Relaxed structures from a DFT study of gaseous Hf(NMe2)4; name: tetrakis(dimethylamido)hafnium (TDMAH)

They can include metastable forms and fragments. An ion may have rearranged or come apart. Learned potentials proposed many of the starting structures.

The neutral form of Hf(NMe2)4 (8 C, 24 H, 1 Hf and 4 N atoms, singlet), relaxed in ωB97X-D3(BJ):
37
pbc="F F F"
Hf -0.001 -0.001 0
C -3.025 0.665 -0.733
N -1.665 0.38 -1.13
C -1.491 0.312 -2.568
H -3.376 1.639 -1.129
H -3.733 -0.108 -1.095
H -3.105 0.7 0.365
H -2.125 -0.471 -3.03
H -0.443 0.07 -2.821
H -1.734 1.273 -3.065
C 2.288 -1.97 -1.006
N 0.91 -1.715 -0.653
C 0.048 -2.864 -0.85
H 2.397 -2.26 -2.07
H 2.899 -1.067 -0.844
H 2.726 -2.787 -0.399
H -0.997 -2.615 -0.589
H 0.346 -3.724 -0.218
H 0.045 -3.21 -1.903
C 2.413 1.584 0.76
N 1.305 1.565 -0.175
C 1.284 2.711 -1.056
H 2.373 0.702 1.426
H 2.398 2.482 1.41
H 3.395 1.562 0.246
H 0.423 2.652 -1.741
H 1.201 3.664 -0.496
H 2.203 2.775 -1.673
C -0.965 0.969 2.652
N -0.553 -0.234 1.957
C -0.553 -1.408 2.8
H -0.926 1.842 1.975
H -2.003 0.898 3.035
H -0.308 1.201 3.515
H -0.228 -2.291 2.228
H 0.135 -1.298 3.663
H -1.56 -1.623 3.211

The cation of Hf(NMe2)4 (8 C, 24 H, 1 Hf and 4 N atoms, charge +1, doublet), relaxed in ωB97X-D3(BJ):
37
pbc="F F F"
Hf 0.037 0.186 0.217
C 1.052 -1.764 -2.225
N -0.095 -1.189 -1.569
C -1.37 -1.598 -2.106
H 0.997 -2.867 -2.182
H 1.986 -1.421 -1.762
H 1.05 -1.481 -3.294
H -1.395 -1.435 -3.198
H -2.189 -1.043 -1.63
H -1.508 -2.682 -1.936
C 0.679 -1.577 2.849
N -0.147 -1.093 1.757
C -1.516 -1.598 1.81
H 0.772 -2.678 2.824
H 1.687 -1.143 2.793
H 0.245 -1.298 3.825
H -2.116 -1.198 0.968
H -1.548 -2.699 1.734
H -2.032 -1.3 2.74
C 2.314 2.425 -0.177
N 1.829 1.081 0.087
C 2.897 0.143 0.417
H 2.859 2.829 0.695
H 1.475 3.103 -0.39
H 3.001 2.443 -1.042
H 3.625 0.044 -0.41
H 3.45 0.444 1.324
H 2.487 -0.869 0.612
C -1.258 2.283 -1.176
N -1.53 1.412 -0.037
C -2.799 1.689 0.61
H -1.202 3.347 -0.886
H -0.284 2.026 -1.644
H -2.025 2.179 -1.964
H -2.944 1.025 1.475
H -2.84 2.73 0.975
H -3.647 1.544 -0.084

The anion of Hf(NMe2)4 (8 C, 24 H, 1 Hf and 4 N atoms, charge -1, doublet), relaxed in ωB97X-D3(BJ):
37
pbc="F F F"
Hf -0.471 0.005 0.208
C -2.99 0.465 -1.892
N -1.597 0.322 -1.571
C -0.777 0.423 -2.757
H -3.219 1.447 -2.369
H -3.346 -0.317 -2.605
H -3.597 0.386 -0.977
H -1.016 -0.362 -3.512
H 0.293 0.314 -2.505
H -0.89 1.404 -3.274
C -0.121 -2.673 -1.458
N 0.397 -1.802 -0.432
C 1.68 -2.252 0.049
H -0.254 -3.717 -1.094
H -1.101 -2.312 -1.805
H 0.553 -2.732 -2.344
H 2.054 -1.579 0.838
H 2.447 -2.287 -0.759
H 1.634 -3.276 0.484
C 1.974 1.905 0.598
N 0.649 1.778 0.045
C 0.272 2.951 -0.706
H 2.239 1.005 1.177
H 2.065 2.776 1.287
H 2.752 2.043 -0.189
H -0.743 2.832 -1.115
H 0.28 3.871 -0.08
H 0.962 3.146 -1.56
C 0.069 0.764 3.238
N -0.021 -0.301 2.269
C -0.1 -1.582 2.926
H 0.098 1.744 2.736
H -0.795 0.777 3.94
H 0.987 0.68 3.867
H -0.201 -2.393 2.187
H 0.807 -1.795 3.539
H -0.972 -1.655 3.617
